Relaxed structures: amorphous SiO2/HfO2 with an oxide layer of 75% La and 25% Gd

Each slab has the added oxide between SiO2 below and HfO2 above. Learned potentials melted, quenched and relaxed it. DFT then relaxed only its middle, for up to 12 steps.

A slab (Gd2Hf24La6O108Si24), relaxed in r2SCAN:
164
Lattice="10.5 0 0 0 10.5 0 0 0 29" pbc="T T F"
O 7.487 4.775 5.012
O 4.785 4.361 5.121
O 6.222 2.207 5.284
O 9.976 4.324 5.446
O 2.153 3.563 5.481
O 9.567 6.902 5.477
Si 6.265 3.812 5.57
O 1.538 8.068 5.697
O 0.274 1.742 5.771
Si 8.825 5.439 5.775
O 6.051 10.086 5.844
O 8.296 1.01 5.938
O 9.984 9.557 5.866
Si 0.625 3.317 6.016
Si 3.409 4.463 6.004
O 2.889 5.972 6.026
O 4.306 8.141 6.101
Si 10.488 8.053 6.215
Si 6.728 1.001 6.268
Si 9.77 0.587 6.359
Si 2.859 7.511 6.466
Si 5.507 8.925 6.847
O 6.395 3.799 7.191
O 8.242 5.737 7.261
O 6.797 7.999 7.285
O 3.838 4.085 7.538
O 0.604 3.731 7.57
O 6.477 1.127 7.896
O 0.049 7.833 7.867
O 9.853 0.628 7.966
O 2.609 7.785 8.05
Si 7.15 6.618 8.079
Si 5.287 4.387 8.2
O 4.895 9.647 8.166
O 5.663 5.964 8.267
Si 1.304 8.206 8.87
Si 5.756 0.192 9.076
Si 0.545 3.596 9.182
O 1.237 9.809 9.253
Si 10.218 10.437 9.368
O 7.769 7.053 9.501
O 9.504 3.238 9.723
O 9.32 9.151 9.706
O 1.655 2.62 9.75
O 5.272 3.948 9.752
O 0.69 5.107 9.832
O 6.831 9.698 9.859
O 4.867 0.952 10.134
Si 7.905 8.554 10.192
O 1.447 7.46 10.288
O 10.107 0.904 10.64
O 3.228 5.403 10.679
Si 1.712 5.928 10.8
Si 9.369 2.302 11.083
Si 4.527 4.495 11.101
La 2.79 1.228 11.183
O 7.889 2.131 11.703
O 8.051 8.058 11.707
La 9.151 5.674 11.841
O 5.554 5.552 11.876
O 4.198 3.212 12.011
O 10.208 3.099 12.237
O 1.089 5.933 12.281
O 4.728 8.087 12.473
O 4.293 0.27 12.874
O 1.618 0.23 12.992
La 6.008 1.879 13.06
Si 5.175 6.621 13.061
O 9.51 0.655 13.463
O 8.251 4.481 13.494
Gd 8.548 9.127 13.541
Si 4.888 9.411 13.478
O 3.815 5.928 13.746
O 9.609 7.029 13.722
O 6.457 9.847 13.761
Hf 9.207 2.728 14.042
Si 0.517 0.426 14.098
O 6.34 6.854 14.158
La 1.342 7.106 14.319
O 7.568 2.009 14.878
O 4.383 8.822 14.921
O 0.233 9.462 14.881
O 0.547 1.758 15.084
O 1.921 4.715 15.122
Si 3.511 5.069 15.115
O 4.383 3.701 15.244
La 8.444 5.832 15.438
O 9.747 3.907 15.6
O 8.035 8.605 15.657
Hf 6.06 8.196 15.918
O 3.77 6.157 16.292
O 0.179 6.902 16.413
Hf 0.93 3.351 16.501
O 5.177 1.584 16.586
Si 4.26 2.853 16.684
Hf 9.986 8.877 16.717
O 6.6 6.486 16.797
O 2.707 2.527 17.028
La 7.264 1.013 17.117
O 5.988 9.328 17.562
O 1.1 9.308 17.699
O 4.783 3.988 17.801
O 1.687 4.79 17.905
O 8.999 10.175 17.868
O 8.863 5.126 18.085
O 8.95 7.606 18.12
O 10.418 2.787 18.289
Hf 3.619 5.881 18.298
Hf 0.251 6.295 18.543
Hf 7.249 6.413 18.686
O 2.212 7.132 18.825
O 7.249 2.571 18.946
O 5.13 7.043 18.909
Hf 8.944 3.655 19.427
Gd 2.04 3.108 19.544
Hf 1.722 9.008 19.547
Hf 5.545 8.995 19.552
Hf 8.925 9.108 19.636
O 3.965 2.068 19.685
Hf 5.399 3.29 19.673
O 0.082 7.728 19.926
O 3.654 9.671 19.93
O 3.739 4.747 20.011
O 7.104 4.888 20.026
O 7.271 7.833 19.995
O 7.121 10.272 20.032
O 0.073 4.865 20.058
O 0.165 10.259 20.13
O 1.913 3.708 21.704
O 5.415 3.704 21.703
O 8.91 3.706 21.702
O 1.917 8.957 21.709
O 5.411 8.956 21.702
O 8.912 8.955 21.705
O 1.913 0.985 21.901
O 5.411 0.984 21.901
O 8.912 0.982 21.899
O 1.914 6.236 21.899
O 5.413 6.233 21.897
O 8.914 6.234 21.899
Hf 0.162 5.123 22.186
Hf 3.663 5.121 22.185
Hf 7.162 5.121 22.186
Hf 0.163 10.372 22.189
Hf 3.662 10.37 22.19
Hf 7.161 10.371 22.187
Hf 1.913 2.458 23.289
Hf 5.412 2.458 23.29
Hf 8.911 2.459 23.287
Hf 1.915 7.707 23.291
Hf 5.413 7.708 23.287
Hf 8.913 7.708 23.29
O 0.162 1.313 23.714
O 3.661 1.311 23.716
O 7.163 1.313 23.712
O 0.16 3.755 23.66
O 3.664 3.753 23.661
O 7.163 3.755 23.663
O 0.164 6.562 23.713
O 3.664 6.56 23.712
O 7.163 6.562 23.711
O 0.162 9.004 23.665
O 3.666 9.003 23.667
O 7.16 9.004 23.662

A slab (Gd2Hf24La6O108Si24), relaxed in r2SCAN:
164
Lattice="10.5 0 0 0 10.5 0 0 0 30" pbc="T T F"
O 8.751 1.072 5.466
O 0.899 1.515 5.583
O 9.747 3.645 5.673
O 7.981 8.925 5.744
O 6.188 0.344 5.944
O 9.071 6.394 5.95
O 3.649 1.097 5.998
Si 9.928 2.061 6.054
Si 7.746 10.481 6.183
O 7.373 4.471 6.322
Si 8.949 4.845 6.455
Si 2.13 1.106 6.581
Si 8.864 7.868 6.625
O 10.311 8.581 6.704
Si 5.07 1.144 6.796
O 5.533 2.681 6.962
O 1.906 10.106 7.158
Si 6.373 3.944 7.473
O 9.815 1.931 7.683
O 2.064 2.247 7.715
O 8.029 0.079 7.789
O 5.334 5.141 7.814
Si 0.784 9.171 7.841
O 9.45 4.824 8.012
O 8.181 7.773 8.11
O 4.922 0.519 8.296
O 1.421 7.861 8.527
Si 9.256 0.728 8.621
O 7.304 3.575 8.767
O 10.433 10.126 8.853
O 3.167 4.187 8.963
Si 4.35 5.271 9.082
Si 2.384 2.801 9.178
O 3.718 6.763 9.162
Si 8.611 4.323 9.365
Si 8.306 7.323 9.65
Si 2.64 7.897 9.603
O 3.255 9.387 9.562
Si 4.1 0.265 9.661
O 8.473 1.1 9.941
O 3.198 1.594 9.916
O 8.223 5.735 10.031
O 1.304 3.3 10.273
O 6.915 7.752 10.327
O 9.659 7.872 10.335
O 5.308 5.444 10.434
O 9.036 3.446 10.698
O 5.068 0.069 10.929
O 0.267 5.568 10.889
O 1.806 7.73 11.004
Si 9.063 1.849 11.23
Si 5.914 6.784 11.171
Si 0.297 7.176 11.292
O 0.014 1.303 11.53
Si 1.204 4.366 11.497
O 4.859 7.943 11.612
O 2.589 5.156 11.901
Si 5.265 9.468 12.101
O 8.034 1.577 12.466
O 6.645 6.255 12.543
O 6.803 9.635 12.582
O 10.32 7.193 12.816
O 0.543 3.786 12.865
La 8.982 5.133 13.12
O 4.184 9.763 13.283
Si 7.713 0.227 13.414
Si 3.068 5.713 13.361
Gd 0.626 0.671 13.463
O 4.531 5.024 13.556
O 3.266 7.283 13.756
O 9.136 10.113 13.9
Si 5.986 5.619 13.96
O 1.653 9.33 14.053
O 7.058 4.459 14.306
Si 3.176 8.854 14.263
O 2.487 1.891 14.392
O 2.126 5.145 14.524
O 6.837 0.732 14.676
O 10.301 2.058 15.006
Hf 1.344 3.299 14.996
O 9.14 6.129 15.114
O 5.868 6.597 15.212
La 10.386 8.026 15.177
La 4.635 1.092 15.607
O 3.733 9.308 15.712
O 1.788 7.438 16.321
La 8.452 1.393 16.469
Gd 7.489 5.358 16.478
La 3.61 5.895 16.504
O 2.212 3.62 16.711
O 6.025 2.067 16.934
O 9.014 3.668 16.935
O 9.615 9.6 16.938
O 5.404 4.652 17.116
La 2.261 8.915 17.94
O 4.283 10.273 18.339
O 4.221 7.549 18.404
O 7.365 7.488 18.436
O 0.359 2.189 18.534
Hf 5.831 3.337 18.535
O 7.288 10.105 18.48
O 3.901 2.443 18.648
O 7.504 4.755 18.639
O 0.14 7.685 18.562
O 7.692 2.252 18.738
Hf 2.084 3.459 18.689
Hf 8.978 8.834 18.655
O 3.112 5.146 18.867
Hf 5.7 8.95 18.944
Hf 9.264 3.694 18.968
O 0.565 4.777 19.043
O 9.352 10.371 19.942
O 2.098 10.475 19.852
Hf 3.961 0.977 20.035
O 5.562 5.094 20.105
Hf 7.337 6.173 20.111
Hf 4.008 6.377 20.095
Hf 0.247 6.465 20.118
Hf 7.445 0.92 20.156
Hf 0.461 1.074 20.187
O 9.101 5.199 20.421
O 5.733 2.281 20.481
O 2.147 7.313 20.52
O 5.662 10.284 20.456
O 2.128 2.464 20.574
O 5.698 7.65 20.57
O 9.045 7.7 20.568
O 9.244 2.37 20.651
O 0.412 1.219 22.22
O 3.913 1.214 22.218
O 7.417 1.213 22.219
O 0.419 6.47 22.226
O 3.911 6.462 22.223
O 7.412 6.464 22.221
O 0.414 3.747 22.412
O 3.914 3.74 22.415
O 7.416 3.74 22.414
O 0.416 8.995 22.414
O 3.914 8.989 22.417
O 7.416 8.99 22.415
Hf 2.162 2.629 22.701
Hf 5.664 2.627 22.702
Hf 9.166 2.627 22.704
Hf 2.164 7.877 22.709
Hf 5.664 7.876 22.706
Hf 9.166 7.878 22.705
Hf 0.415 5.213 23.806
Hf 3.914 5.211 23.806
Hf 7.415 5.211 23.804
Hf 0.415 10.465 23.805
Hf 3.915 10.463 23.803
Hf 7.416 10.463 23.804
O 2.163 1.257 24.173
O 5.664 1.255 24.175
O 9.163 1.256 24.179
O 2.163 4.063 24.23
O 5.665 4.063 24.229
O 9.166 4.064 24.232
O 2.165 6.506 24.185
O 5.663 6.504 24.178
O 9.162 6.505 24.176
O 2.165 9.317 24.233
O 5.665 9.314 24.229
O 9.166 9.314 24.232

A slab (Gd2Hf24La6O108Si24), relaxed in r2SCAN:
164
Lattice="10.5 0 0 0 10.5 0 0 0 30" pbc="T T F"
O 8.5 3.417 5.205
O 6.526 1.433 5.724
Si 7.221 2.867 6.125
O 3.839 0.305 6.293
O 5.876 3.805 6.338
Si 9.366 3.855 6.595
Si 5.399 0.698 6.69
O 9.153 5.465 6.747
O 0.466 3.497 6.815
O 6.089 9.77 6.958
O 1.533 9.385 7.144
Si 2.679 0.043 7.441
O 3.312 3.668 7.438
O 8.234 2.994 7.477
O 7.688 7.738 7.535
Si 4.943 3.433 7.648
O 1.906 1.447 7.673
Si 1.785 3.06 7.74
O 5.182 1.82 7.88
Si 8.811 6.591 7.868
O 10.291 7.312 8.06
Si 6.584 8.789 8.125
Si 1.046 8.331 8.323
O 5.242 8.067 8.748
O 5.672 4.279 8.828
O 2.461 7.602 8.767
O 3.459 9.999 8.787
O 8.081 5.749 9.065
O 1.367 3.552 9.236
O 7.314 9.8 9.174
Si 3.756 8.474 9.319
O 0.505 9.265 9.537
Si 7.005 4.705 9.762
O 7.874 3.496 10.501
Si 1.273 3.866 10.836
Si 7.34 9.655 10.769
O 3.833 8.513 10.88
O 6.357 5.555 10.983
Si 10.387 9.275 11.036
O 7.069 8.119 11.179
O 8.871 9.945 11.218
O 10.224 4.315 11.336
O 6.226 0.107 11.453
O 1.608 2.416 11.515
O 2.192 4.966 11.535
Si 8.918 3.404 11.788
O 10.291 7.861 11.78
O 0.764 10.353 11.87
Si 6.592 6.792 11.988
O 9.669 1.971 12.269
Si 0.75 1.369 12.449
Si 3.971 8.198 12.436
O 5.147 7.126 12.642
Si 5.626 0.183 12.996
Gd 0.972 6.306 12.965
O 2.565 7.789 13.023
O 8.077 3.724 13.139
O 7.701 6.551 13.126
O 4.352 9.648 13.154
O 5.306 1.683 13.453
O 1.665 1.29 13.765
La 3.267 3.236 13.805
La 8.794 8.691 13.831
O 6.892 10.162 13.886
O 1.308 4.428 14.302
La 7.826 1.727 14.469
O 9.764 0.3 14.636
O 0.37 7.919 14.609
O 4.397 5.063 14.752
Gd 7.51 5.183 14.91
La 2.253 9.548 14.878
O 9.667 5.141 15.221
O 6.015 7.031 15.319
Si 4.476 6.416 15.627
O 3.386 7.593 15.617
Si 0.447 4.111 15.678
O 10.22 2.593 15.852
O 2.396 2.85 15.968
Si 10.11 0.929 16.132
O 6.962 3.197 16.107
O 8.302 8.115 16.064
O 3.663 0.436 16.318
La 10.282 7.099 16.662
O 0.853 0.143 16.815
O 8.656 0.672 16.849
Si 3.204 1.889 16.912
O 0.912 4.924 17.047
Hf 6.769 7.372 17.15
O 7.974 5.803 17.205
O 4.902 6.081 17.212
O 4.654 2.611 17.271
Si 6.231 2.813 17.483
O 6.67 1.464 18.334
O 2.634 1.514 18.443
O 6.687 9.034 18.497
La 4.665 10.442 18.605
O 6.42 3.922 18.702
O 2.755 6.545 18.84
O 9.922 9.227 18.774
O 2.681 9.259 18.825
Hf 8.322 0.16 18.875
O 9.976 1.281 18.915
O 9.953 6.517 18.911
Hf 1.113 0.069 19.041
O 9.834 4.022 19.047
O 2.929 4.089 18.985
Hf 4.486 5.481 19.141
O 6.438 6.495 19.077
Hf 1.169 5.226 19.174
Hf 8.246 5.364 19.254
O 4.682 1.62 20.297
Hf 9.938 2.619 20.423
Hf 2.94 2.68 20.38
Hf 2.802 7.944 20.369
Hf 6.431 8.015 20.444
Hf 9.921 7.972 20.415
O 8.079 1.544 20.456
Hf 6.397 2.692 20.454
O 1.275 1.518 20.559
O 4.563 6.875 20.578
O 1.122 6.79 20.671
O 8.221 6.834 20.686
O 8.119 9.386 20.741
O 4.751 4.129 20.824
O 4.773 9.334 20.751
O 1.081 9.364 20.822
O 1.158 4.036 20.852
O 8.017 4.085 20.863
O 2.902 2.961 22.491
O 6.399 2.965 22.493
O 9.905 2.968 22.489
O 2.904 8.212 22.482
O 6.404 8.216 22.486
O 9.903 8.218 22.49
O 2.905 0.239 22.684
O 6.405 0.244 22.679
O 9.905 0.244 22.676
O 2.903 5.486 22.678
O 6.405 5.491 22.681
O 9.902 5.495 22.687
Hf 1.15 4.376 22.973
Hf 4.653 4.372 22.972
Hf 8.154 4.378 22.974
Hf 1.154 9.626 22.968
Hf 4.655 9.626 22.968
Hf 8.155 9.627 22.969
Hf 2.904 1.71 24.075
Hf 6.405 1.709 24.074
Hf 9.905 1.711 24.071
Hf 2.905 6.96 24.066
Hf 6.405 6.962 24.069
Hf 9.904 6.965 24.075
O 1.15 3.003 24.447
O 8.156 3.003 24.444
O 1.156 8.255 24.441
O 4.653 8.255 24.44
O 8.153 8.257 24.442
O 1.153 0.561 24.497
O 4.657 0.563 24.496
O 8.155 0.561 24.497
O 4.649 3.005 24.451
O 1.156 5.814 24.498
O 4.654 5.813 24.492
O 8.152 5.815 24.503

A slab (Gd2Hf24La6O108Si24), relaxed in r2SCAN:
164
Lattice="10.5 0 0 0 10.5 0 0 0 29" pbc="T T F"
O 1.021 2.878 5.077
O 8.848 3.365 5.057
O 9.662 0.844 5.207
O 3.728 3.622 5.242
O 8.934 8.699 5.204
O 1.872 5.429 5.264
O 8.555 5.945 5.286
O 5.6 1.878 5.545
O 6.349 4.383 5.539
Si 10.038 2.383 5.597
Si 2.183 3.877 5.672
Si 7.954 4.515 5.803
O 3.03 7.819 5.891
Si 8.817 10.15 5.939
Si 5.149 3.364 5.99
Si 9.135 7.288 6.006
O 4.617 9.996 6.059
O 7.244 10.468 6.056
Si 1.817 6.752 6.219
O 0.26 7.228 6.183
Si 5.798 0.552 6.436
Si 4.233 8.568 6.726
O 5.679 7.827 6.921
O 10.024 2.492 7.225
O 2.139 3.711 7.293
O 8.171 4.303 7.418
O 8.223 7.359 7.365
O 9.385 9.998 7.44
O 4.959 3.397 7.618
O 2.187 6.271 7.73
O 5.723 0.973 8.018
Si 6.803 7.678 8.09
Si 9.48 3.697 8.166
O 3.749 8.803 8.24
O 1.15 9.013 8.238
O 0.044 4.913 8.269
Si 1.66 4.864 8.325
Si 10.202 9.527 8.722
Si 5.458 2.343 8.846
O 6.99 9.011 9.007
O 6.214 6.507 9.072
Si 2.467 8.853 9.19
O 10.4 0.432 9.509
O 6.844 2.564 9.711
O 9.185 3.446 9.696
O 2.232 4.607 9.789
O 9.431 8.534 9.781
O 4.351 2.198 10.023
O 2.628 10.194 10.094
O 2.257 7.64 10.27
Si 7.881 8.919 10.379
O 1.115 2.439 10.738
Si 8.104 2.781 10.707
Si 6.001 6.731 10.679
Si 0.081 1.221 10.89
O 7.427 7.478 11.045
O 4.71 7.608 11.077
Si 1.804 3.864 11.179
O 9.104 1.671 11.394
O 5.981 5.383 11.522
O 7.841 10.009 11.477
La 9.751 6.412 11.626
Si 4.218 2.244 11.665
Si 3.176 7.531 11.671
Si 2.389 10.303 11.686
O 7.888 3.776 11.934
O 0.793 0.162 11.957
O 3.183 3.488 11.97
O 0.74 4.757 11.958
O 3.251 1.021 12.282
O 2.838 8.958 12.429
O 5.552 2.142 12.494
O 2.818 6.343 12.62
Si 6.964 4.867 12.732
O 8.045 5.951 13.235
O 0.043 7.155 13.437
La 8.707 0.067 13.716
O 6.072 4.255 13.88
Hf 1.489 5.843 14.218
O 10.213 1.639 14.372
Gd 2.044 1.977 14.478
O 1.375 3.924 14.452
Hf 5.932 2.233 14.59
O 6.679 0.447 14.805
O 4.147 2.564 15.195
Gd 8.822 6.945 15.281
O 8.581 9.056 15.293
O 2.908 6.288 15.478
La 4.88 5.093 15.795
O 0.169 5.837 15.842
O 7.175 3.017 15.974
O 6.906 6.198 16.041
La 9.876 3.235 16.055
O 1.392 1.973 16.504
La 7 9.742 17.058
O 8.792 1.492 17.664
La 1.846 6.273 17.689
O 5.666 7.83 17.694
O 8.46 7.757 17.744
O 6.062 1.213 17.828
O 3.328 4.391 17.786
O 5.873 4.56 17.89
O 8.468 4.62 17.895
O 2.967 8.36 17.945
O 3.41 1.021 17.997
Hf 7.152 2.866 18.085
Hf 7.003 6.315 18.119
Hf 2.178 2.722 18.191
O 0.594 3.976 18.307
Hf 2.073 10.067 18.433
O 0.185 9.428 18.611
O 1.012 1.306 19.167
O 0.228 6.478 19.317
Hf 9.596 0.955 19.407
Hf 4.506 8.038 19.394
Hf 9.478 8.056 19.438
Hf 4.816 1.064 19.489
Hf 4.543 4.593 19.52
Hf 9.66 4.734 19.485
O 5.592 9.745 19.507
O 5.817 2.865 19.715
O 5.674 6.328 19.699
O 8.629 2.803 19.871
O 3.181 6.263 19.871
O 8.294 6.302 19.933
O 8.471 9.837 19.918
O 3.23 2.865 19.963
O 3.082 9.825 20.039
O 4.358 1.071 21.599
O 9.605 1.068 21.579
O 4.356 4.569 21.598
O 9.605 4.563 21.583
O 4.358 8.065 21.597
O 9.605 8.069 21.581
O 1.829 1.067 21.786
O 7.076 1.064 21.783
O 1.831 4.563 21.789
O 7.076 4.566 21.776
O 1.832 8.068 21.788
O 7.077 8.064 21.773
Hf 2.947 2.815 22.084
Hf 8.194 2.815 22.061
Hf 2.948 6.316 22.081
Hf 8.196 6.315 22.061
Hf 2.946 9.818 22.081
Hf 8.194 9.814 22.06
Hf 0.353 1.065 23.169
Hf 5.612 1.063 23.18
Hf 0.357 4.562 23.171
Hf 5.613 4.564 23.178
Hf 0.357 8.066 23.169
Hf 5.614 8.062 23.176
O 9.563 2.814 23.536
O 9.564 6.316 23.535
O 9.561 9.82 23.535
O 1.505 2.812 23.605
O 4.318 2.819 23.558
O 6.761 2.816 23.594
O 1.503 6.315 23.598
O 4.317 6.316 23.557
O 6.761 6.315 23.592
O 1.502 9.815 23.602
O 4.317 9.818 23.553
O 6.76 9.809 23.594

A slab (Gd2Hf24La6O108Si24), relaxed in r2SCAN:
164
Lattice="10.5 0 0 0 10.5 0 0 0 30" pbc="T T F"
O 0.013 8.662 5.345
O 0.058 4.29 5.353
O 8.322 10.027 5.424
O 9.067 2.102 5.461
O 1.52 6.485 5.596
O 8.272 7.332 5.619
O 6.614 1.457 5.742
O 2.605 4.09 5.718
O 2.578 8.879 5.685
O 8.034 4.657 5.815
Si 9.26 3.594 6.022
Si 9.034 8.709 5.994
Si 8.101 0.973 6.097
Si 1.323 4.971 6.093
Si 1.286 8.006 6.073
O 4.821 10.1 6.108
O 4.25 2.17 6.202
O 4.728 7.453 6.239
O 4.949 4.838 6.54
Si 3.943 8.838 6.535
Si 5.319 1.043 6.598
Si 3.852 3.66 6.63
Si 8.076 6.075 6.622
Si 5.199 6.271 7.245
O 6.773 6.34 7.506
O 9.481 3.463 7.639
O 9.126 8.83 7.619
O 8.233 0.871 7.72
O 1.112 4.947 7.721
O 9.29 6.03 7.704
O 1.049 8.034 7.686
O 3.565 8.89 8.114
O 5.707 0.946 8.188
O 3.523 3.583 8.19
Si 10.117 4.784 8.343
Si 10.39 8.672 8.621
O 4.507 6.543 8.692
Si 7.152 0.854 8.939
O 1.491 1.993 8.967
O 0.126 10.222 9.049
Si 2.807 2.911 9.419
Si 3.908 7.892 9.351
Si 1.037 0.714 9.919
O 7.39 2.125 9.887
O 9.956 4.86 9.9
O 7.141 10.069 9.965
O 3.878 1.93 10.113
O 10.49 7.868 10.068
O 5.156 8.374 10.247
O 2.62 7.713 10.277
O 2.396 10.388 10.361
O 2.516 4.096 10.477
Si 6.026 9.456 11.03
Si 3.522 0.75 11.146
Si 1.264 7.6 11.16
O 0.292 1.093 11.304
Si 7.216 2.536 11.454
Si 9.546 4.672 11.452
O 4.908 0.032 11.571
O 8.24 3.781 11.68
O 1.516 6.124 11.822
O 5.739 2.955 11.859
O 0.398 3.783 11.901
Si 1.854 4.565 11.858
O 9.302 6.018 12.242
O 6.834 8.932 12.308
La 9.21 9.629 12.308
O 7.829 1.387 12.449
O 0.952 8.561 12.412
O 2.849 1.365 12.486
Hf 0.878 1.93 13.18
O 2.543 3.995 13.212
Gd 4.493 2.614 13.546
O 10.085 0.645 13.853
O 10.133 3.216 14.179
O 9.045 8.269 14.182
Hf 8.444 2.082 14.346
La 8.304 6.155 14.303
O 6.714 3.234 14.488
La 6.077 9.384 14.641
O 4.643 0.687 14.772
O 1.867 1.844 15.04
O 5.329 7.176 14.993
La 0.826 8.001 14.99
O 7.698 0.413 15.055
O 10.413 5.944 15.148
O 2.785 6.276 15.394
La 1.391 4.326 15.558
O 4.2 3.001 15.88
Si 4.244 6.573 16.004
Hf 3.311 1.166 16.185
Hf 6.048 3.768 16.288
O 8.805 2.408 16.424
O 7.701 5.002 16.419
O 3.122 9.581 16.379
O 10.459 9.291 16.703
O 4.928 5.308 16.801
O 7.06 8.972 16.878
Gd 8.773 0.206 16.964
O 4.035 7.413 17.436
Hf 8.743 3.936 17.757
O 0.798 7.036 17.773
Si 3.512 8.892 17.78
O 0.349 3.824 17.933
O 6.628 3.215 18.077
O 3.27 1.258 18.213
Hf 0.31 8.832 18.564
O 10.434 0.437 18.718
Hf 6.775 9.042 18.73
O 4.747 9.468 18.699
O 7.367 0.443 18.753
O 2.354 9.129 18.929
O 9.103 5.503 19.097
Hf 0.877 5.6 19.137
O 2.788 5.546 19.205
O 8.86 8.583 19.18
La 4.922 5.63 19.257
O 8.81 2.706 19.413
Hf 0.262 2.201 19.579
O 6.698 7.197 19.616
Hf 6.876 2.067 19.82
Hf 3.43 0.244 19.957
Hf 8.621 6.912 20.33
O 5.298 0.842 20.505
O 1.738 1.193 20.545
O 6.111 3.949 20.538
O 1.009 3.956 20.464
O 0.332 7.223 20.497
O 7.569 1.664 21.659
O 10.176 2.054 21.767
O 2.707 9.827 21.811
O 9.87 5.442 22.018
O 7.649 6.452 22.041
O 7.821 9.283 22.096
O 4.232 5.666 22.157
O 5.136 9.04 22.238
Hf 1.025 0.49 22.438
Hf 0.739 3.835 22.402
Hf 5.723 4.148 22.423
Hf 6.165 0.386 22.506
O 5.029 2.226 22.578
Hf 0.631 7.097 22.66
O 0.173 9.066 22.774
O 2.052 2.386 22.93
Hf 6.303 7.569 23.185
Hf 8.723 2.071 23.348
O 1.667 5.292 23.409
O 7.356 3.566 23.47
Hf 8.512 5.379 23.565
Hf 3.511 9.206 23.641
Hf 8.896 9.35 23.807
O 6.234 5.642 23.872
O 2.215 7.619 23.867
O 7.545 0.527 24.014
O 10.044 0.621 23.959
Hf 3.638 1.976 24.011
O 9.819 3.759 23.991
Hf 3.521 5.879 23.972
O 4.829 0.287 24.131
O 9.595 7.039 24.051
O 2.316 0.268 24.171
O 4.6 7.592 24.405
O 3.969 3.926 24.486
O 7.362 8.327 24.578

A slab (Gd2Hf24La6O108Si24), relaxed in r2SCAN:
164
Lattice="10.5 0 0 0 10.5 0 0 0 29" pbc="T T F"
O 4.976 3.59 5.082
O 7.311 4.863 5.134
O 5.118 6.359 5.143
O 6.064 8.851 5.195
O 5.819 0.955 5.284
O 8.28 0.032 5.415
O 8.697 2.614 5.389
O 0.345 1.408 5.461
O 3.318 1.573 5.561
Si 5.746 4.946 5.599
Si 4.845 2.131 5.835
O 3.46 8.271 5.798
Si 6.719 10.214 5.819
Si 8.514 4.124 5.946
O 9.864 5.05 5.892
Si 5.002 7.804 5.872
Si 9.296 1.217 5.965
Si 1.825 1.175 6.139
O 1.703 10.051 6.144
O 1.164 7.209 6.35
Si 2.095 8.552 6.625
Si 0.31 5.913 6.924
O 5.679 4.941 7.232
O 5.481 2.404 7.345
O 1.847 2.175 7.427
O 7.958 3.794 7.443
O 5.318 7.782 7.472
O 6.62 9.999 7.457
O 9.252 0.925 7.594
O 1.253 4.799 7.656
Si 6.4 3.652 7.916
O 9.771 6.56 7.949
O 2.117 8.838 8.223
Si 1.799 3.466 8.405
Si 5.643 9.071 8.406
O 8.858 8.914 8.623
O 4.357 10.012 8.724
O 3.256 4.094 8.88
Si 9.375 10.473 8.891
Si 9.566 7.521 9.251
O 0.333 0.12 9.522
O 6.434 3.51 9.52
O 0.846 3.149 9.632
Si 2.002 8.129 9.673
O 6.322 8.7 9.817
O 2.724 6.656 9.858
O 0.463 7.919 9.945
O 8.401 0.662 10.047
Si 3.308 5.168 10.112
Si 3.706 10.441 10.173
O 3.136 1.487 10.367
O 4.875 5.36 10.525
O 8.968 6.679 10.547
O 2.638 9.293 10.626
Si 5.805 4.092 10.86
La 0.579 1.61 11.145
O 2.75 4.181 11.329
Si 6.016 9.205 11.326
O 4.865 10.341 11.284
Si 3.345 2.656 11.59
Si 8.268 0.607 11.653
O 4.952 2.942 11.714
O 9.504 4.339 11.841
Si 9.664 6.044 11.938
O 6.875 4.5 11.986
O 7.975 2.154 12.089
O 7.179 10.024 12.086
O 5.679 7.899 12.165
O 0.685 6.334 12.34
O 9.593 0.193 12.47
Si 8.194 3.704 12.526
O 2.513 2.046 12.804
O 8.76 6.367 13.249
Si 5.72 7.755 13.783
O 8.082 3.779 14.139
O 6.039 6.197 14.149
La 5.319 4.046 14.299
O 7.12 8.471 14.346
O 4.37 8.299 14.378
La 1.404 5.965 14.519
O 3.14 4.37 14.727
La 9.092 10.051 14.793
O 10.289 1.675 14.918
Hf 7.966 6.79 15.06
La 2.213 2.293 15.371
O 4.108 0.999 15.533
O 9.495 7.875 15.574
Hf 8.979 2.817 15.696
O 1.744 7.83 15.667
O 7.759 1.181 15.785
Gd 3.295 9.394 15.831
O 0.009 4.248 15.957
O 6.251 3.773 16.313
O 1.475 0.106 16.523
O 6.735 7.082 16.611
La 5.78 1.213 17.232
Gd 0.41 7.809 17.434
O 1.572 5.887 17.742
O 4.597 9.342 17.727
O 9.427 2.507 17.753
O 1.48 2.667 17.795
O 4.083 2.845 17.757
O 9.434 6.013 17.776
O 4.248 6.117 17.839
O 9.704 9.786 17.763
Hf 0.497 0.888 18.035
Hf 0.313 4.401 18.072
Hf 5.43 4.391 18.065
Hf 5.694 7.554 18.162
O 6.662 3.06 18.853
O 7.396 0.615 18.985
O 6.597 5.781 18.97
O 2.104 8.111 19.015
O 7.324 8.157 19.166
O 1.986 0.629 19.308
Hf 2.875 6.122 19.33
Hf 2.985 2.63 19.398
Hf 8.435 6.288 19.441
Hf 8.61 9.631 19.434
Hf 8.328 2.397 19.471
Hf 3.404 9.617 19.466
O 1.766 4.339 19.651
O 9.424 4.332 19.784
O 4.415 0.909 19.87
O 9.81 0.883 19.912
O 4.301 4.347 19.871
O 4.487 7.832 19.938
O 9.748 7.847 19.892
O 3.267 2.608 21.538
O 8.518 2.604 21.537
O 3.269 6.101 21.533
O 8.517 6.106 21.533
O 3.267 9.617 21.53
O 8.515 9.616 21.529
O 0.542 2.606 21.736
O 5.793 2.603 21.727
O 0.54 6.103 21.73
O 5.791 6.099 21.734
O 0.54 9.607 21.727
O 5.789 9.602 21.73
Hf 4.674 0.853 22.019
Hf 9.924 0.856 22.021
Hf 4.674 4.349 22.024
Hf 9.926 4.353 22.025
Hf 4.68 7.851 22.02
Hf 9.927 7.856 22.017
Hf 2.011 2.604 23.124
Hf 7.257 2.6 23.119
Hf 2.012 6.103 23.116
Hf 7.262 6.1 23.118
Hf 2.011 9.608 23.114
Hf 7.262 9.605 23.116
O 0.858 0.853 23.548
O 3.3 0.856 23.492
O 6.107 0.853 23.545
O 8.549 0.852 23.494
O 6.11 4.348 23.549
O 3.302 4.355 23.496
O 8.55 4.355 23.493
O 0.865 7.856 23.539
O 3.304 7.857 23.486
O 6.115 7.851 23.545
O 8.554 7.857 23.486
O 0.862 4.357 23.55
